Relaxed structures: Im-3m K(110) on P-3m1 Ta2C(0001)

3 cells of K(110) on 7 of Ta2C(0001), with [001] along [1-100]; the film is strained by +1.3% and −3.5% in the plane and −0.2% along its normal. The learned potential PET-MAD placed the film on the substrate, for up to three pairs of terminations. DFT then relaxed up to 6 Å on each side of the interface, with the rest of the substrate held and the rest of the film rigid, and the same atoms of each slab alone.

The interface (C21K12Ta42), relaxed in r2SCAN+rVV10:
75
Lattice="0 5.3739 0 -10.8592 -2.6869 0 0 0 40.32" pbc="T T F"
Ta -9.307 -1.787 6.729
Ta -10.858 0.9 6.729
Ta -7.755 0.9 6.729
Ta -4.653 0.9 6.729
Ta -1.55 0.9 6.729
Ta -6.204 3.587 6.729
Ta -3.101 3.587 6.729
C -10.854 -2.683 7.996
C -9.303 0.004 7.996
C -6.201 0.004 7.996
C -3.098 0.004 7.996
C -7.752 2.691 7.996
C -4.649 2.691 7.996
C -1.547 2.691 7.996
Ta -10.854 -0.892 9.241
Ta -7.752 -0.892 9.241
Ta -4.649 -0.892 9.241
Ta -9.303 1.795 9.241
Ta -6.2 1.795 9.241
Ta -3.098 1.795 9.241
Ta -1.546 4.482 9.241
Ta -9.308 -1.791 11.656
Ta -7.757 0.896 11.656
Ta -4.654 0.896 11.656
Ta -1.551 0.896 11.656
Ta -6.205 3.583 11.656
Ta -3.103 3.583 11.656
Ta 0 3.583 11.656
C -9.308 0 12.909
C -6.205 0 12.909
C -3.103 0 12.909
C 0 0 12.909
C -7.757 2.687 12.909
C -4.654 2.687 12.909
C -1.551 2.687 12.909
Ta -7.757 -0.896 14.161
Ta -4.654 -0.896 14.161
Ta -9.308 1.791 14.161
Ta -6.205 1.791 14.161
Ta -3.103 1.791 14.161
Ta 0 1.791 14.161
Ta -1.551 4.478 14.161
Ta -9.307 -1.782 16.611
Ta -10.854 0.906 16.613
Ta -7.753 0.907 16.61
Ta -4.652 0.906 16.613
Ta -1.545 0.906 16.61
Ta -6.199 3.592 16.611
Ta -3.102 3.593 16.609
C -10.854 -2.679 17.86
C -9.311 0.009 17.858
C -6.197 0.009 17.858
C -3.105 0.006 17.855
C -7.754 2.69 17.854
C -4.654 2.695 17.859
C -1.544 2.693 17.856
Ta -10.856 -0.892 19.105
Ta -7.755 -0.891 19.054
Ta -4.653 -0.892 19.105
Ta -9.305 1.797 19.095
Ta -6.205 1.797 19.094
Ta -3.097 1.797 19.068
Ta -1.555 4.484 19.068
K -7.762 -0.934 22.28
K -4.151 1.731 22.278
K -0.51 4.416 22.277
K -4.221 -0.936 26.228
K -7.838 1.755 26.214
K -0.6 1.751 26.226
K -7.848 -0.935 29.996
K -4.228 1.752 29.996
K -0.608 4.439 29.996
K -4.227 -0.936 33.731
K -7.846 1.751 33.731
K -0.607 1.751 33.731

The strained slab of Im-3m K(110) alone (K12), relaxed in r2SCAN+rVV10:
12
Lattice="0 5.3739 0 -10.8592 -2.6869 0 0 0 25.6" pbc="T T F"
K -7.515 -0.938 7.213
K -3.896 1.75 7.195
K -0.289 4.434 7.246
K -4.22 -0.936 10.932
K -7.836 1.748 10.942
K -0.583 1.751 10.961
K -7.851 -0.937 14.67
K -4.231 1.75 14.67
K -0.611 4.437 14.67
K -4.23 -0.939 18.405
K -7.849 1.748 18.405
K -0.61 1.748 18.405
